Relaxed point defects in Ge8Te7Se (R3m)

Each is one defect in a periodic cell, named by the atoms that it adds and removes. Nearby atoms may have rearranged, and its site needn't be the most stable one. Unless it was free, the lattice is the bulk crystal's, which may come from another functional.

One Se vacancy (Ge32Se3Te28), loosely relaxed in r2SCAN+rVV10:
63
Lattice="-8.2836 -4.7825 7.2079 0 9.565 7.2079 -8.2836 4.7825 -7.2079" pbc="T T T"
Ge -8.286 4.956 -6.967
Te -10.405 3.427 -5.108
Te -6.174 3.427 -5.133
Te -8.277 7.036 -5.111
Te -8.243 11.926 -1.772
Te -10.325 1.046 -1.552
Te -10.329 8.281 -1.622
Te -6.223 8.27 -1.623
Te -14.508 1.016 -1.464
Te -6.246 1.051 -1.537
Te -12.427 4.628 -1.515
Te -4.133 4.627 -1.507
Te -8.283 4.659 -1.51
Te -2.091 1.023 -1.438
Ge -8.276 7.149 -0.141
Ge -8.284 0.122 0.072
Ge -10.325 3.691 0.063
Ge -6.235 3.696 0.063
Ge -14.502 3.785 0.211
Ge -2.054 3.789 0.227
Te -10.332 5.836 2.012
Te -6.229 5.845 2.019
Te -14.456 5.939 2.017
Te -2.099 5.937 2.029
Te -12.333 9.449 1.981
Te -4.213 9.455 1.992
Te -8.283 2.257 2.101
Te -10.314 -1.379 2.151
Te -6.271 -1.386 2.171
Se -8.275 9.485 2.231
Se -12.406 2.306 2.263
Se -4.156 2.306 2.265
Ge -12.404 4.714 3.477
Ge -4.148 4.718 3.487
Ge -8.276 11.865 3.52
Ge -10.453 1.35 3.632
Ge -6.105 1.354 3.642
Ge -8.273 4.915 3.614
Ge -10.211 8.546 3.598
Ge -6.332 8.549 3.601
Ge -12.402 -2.258 3.718
Ge -14.338 1.371 3.668
Ge -2.212 1.377 3.669
Ge -8.294 -2.428 3.775
Ge -4.173 -2.25 3.75
Te -10.367 3.466 5.621
Te -6.191 3.468 5.623
Te -8.284 7.041 5.667
Te -8.287 -0.06 5.814
Te -12.344 7.057 5.788
Te -4.229 7.06 5.81
Ge -8.275 2.429 7.092
Ge -12.449 2.571 7.223
Ge -4.097 2.583 7.234
Ge -12.372 9.503 7.176
Ge -4.201 9.51 7.208
Ge -10.314 6.055 7.303
Ge -6.265 6.054 7.323
Ge -14.298 6.029 7.44
Ge -2.266 6.021 7.468
Ge -8.267 0.236 10.811
Ge -9.757 4.017 10.944
Ge -6.98 4.1 10.859

One interstitial Te atom (Ge32Se4Te29), loosely relaxed in r2SCAN+rVV10:
65
Lattice="-8.2836 -4.7825 7.2079 0 9.565 7.2079 -8.2836 4.7825 -7.2079" pbc="T T T"
Ge -8.282 4.97 -7.041
Te -10.352 3.465 -5.106
Te -6.22 3.464 -5.107
Te -8.286 7.142 -5.058
Ge -12.403 2.451 -3.571
Ge -4.159 2.457 -3.566
Te -10.331 8.271 -1.561
Te -6.235 8.275 -1.562
Te -10.339 1.061 -1.498
Te -6.228 1.068 -1.491
Te -12.409 4.644 -1.517
Te -8.285 4.676 -1.48
Te -4.158 4.652 -1.51
Te -14.446 1.124 -1.359
Te -2.126 1.129 -1.355
Te -8.29 11.898 -1.435
Ge -8.275 7.187 -0.062
Ge -12.359 -0.009 0.065
Ge -4.199 0.001 0.076
Ge -8.279 0.152 0.11
Ge -14.477 3.685 0.081
Ge -10.323 3.708 0.099
Ge -6.238 3.715 0.099
Ge -2.086 3.682 0.086
Ge -6.212 10.921 0.124
Te -10.356 5.861 2.034
Te -6.21 5.869 2.038
Te -12.369 9.453 2.015
Te -4.191 9.458 2.026
Te -8.282 2.234 2.059
Te -14.516 5.981 2.08
Te -2.052 5.985 2.088
Se -12.477 2.332 2.239
Se -4.093 2.334 2.241
Se -8.281 9.46 2.284
Ge -12.411 4.752 3.525
Ge -4.145 4.756 3.532
Ge -10.486 1.367 3.603
Ge -6.074 1.361 3.606
Ge -8.278 4.914 3.607
Ge -8.279 11.903 3.584
Ge -14.401 1.406 3.658
Ge -2.161 1.406 3.657
Ge -10.214 8.544 3.678
Ge -6.344 8.55 3.682
Ge -8.275 -2.294 3.843
Ge -14.08 8.323 3.809
Ge -2.482 8.32 3.828
Te -10.404 3.436 5.527
Te -6.166 3.43 5.53
Te -8.284 7.065 5.532
Te -8.285 -0.145 5.745
Te -12.484 7.091 5.739
Te -4.095 7.097 5.744
Ge -8.283 2.356 7.039
Ge -12.426 2.501 7.155
Ge -4.13 2.495 7.151
Ge -2.075 6.135 7.333
Ge -10.346 6.189 7.28
Ge -6.218 6.167 7.275
Se -8.29 4.784 8.025
Te -10.316 8.145 9.327
Te -6.253 8.131 9.317
Te -8.291 4.555 10.469
Ge -8.279 0.235 10.87
